MgAg2SiS4 (P-42m)

MgAg2SiS4 was modelled from MgAg2SnS4 (P-42m; itself a constructed crystal) by replacing Sn by Si.

r2SCAN: meta-GGA DFT (VASP), gave the structure
HSE06: hybrid DFT (VASP), at the r2SCAN geometry

Computing times, on virtual CPUs of a shared Intel Xeon server
Method | k-points | One run
r2SCAN (VASP) | 5×5×5 | 94 s on 1 CPU
MVS (VASP) | 5×5×5 | 75 s on 1 CPU
HSE06 (VASP) | 3×3×3 | 4.1 min on 1 CPU
One run is the wall time to compute the 8-atom cell from scratch, at fixed geometry with those k-points, plus any analysis of its bands, orbitals and charges, which differs between methods.

The formation energy's elemental references include the S8 molecule. A mobility here is the drift mobility that phonons alone allow, with no impurities, defects or alloy disorder; a Hall mobility can be 0.6 to 2 times that. It is from the Boltzmann equation at the r2SCAN geometry, with bands fitted to a separate HSE06 run and spin–orbit coupling added. The phonons and couplings are PBEsol's, as the program for them takes no meta-GGA. The phonons are adjusted to match the speeds of sound and zone-centre vibrations of r2SCAN (VASP), and PBEsol's permittivity is lowered by a rule tuned to measured ones. In tests with r2SCAN the mobility was 0.7 to 1.2 times the highest measured one for the purest crystals (Si, Ge, GaAs and InP). Across 33 crystals this ratio was typically 1.3, as it was with PBEsol, and between 0.8 and 5 in four cases out of five. A change of under about 10% can be numerical. For electrons, two kinds of valley lie so close in energy that HSE06's usual error could change the mobility greatly.

data_MgAg2SiS4
_symmetry_space_group_name_H-M 'P-42m'
_symmetry_Int_Tables_number 111
_cell_length_a 5.432
_cell_length_b 5.432
_cell_length_c 5.86
_cell_angle_alpha 90
_cell_angle_beta 90
_cell_angle_gamma 90
loop_
_atom_site_label
_atom_site_fract_x
_atom_site_fract_y
_atom_site_fract_z
Mg1 0.5 0.5 0.5
S1 0.2254 0.2254 0.2853
Ag1 0 0.5 0
Si1 0 0 0.5

Band gap (eV): r2SCAN gives 1.65, HSE06 gives 2.36
Formation energy (eV/atom): r2SCAN gives −0.757
Volume per atom (Å³): r2SCAN gives 21.61
Electron mobility at 300 K (mean over directions), in cm²/(V s): r2SCAN gives 173

In r2SCAN the gap is indirect; the valence edge is mainly S p and Ag d.

At 0 K, r2SCAN finds no imaginary vibration at the zone centre.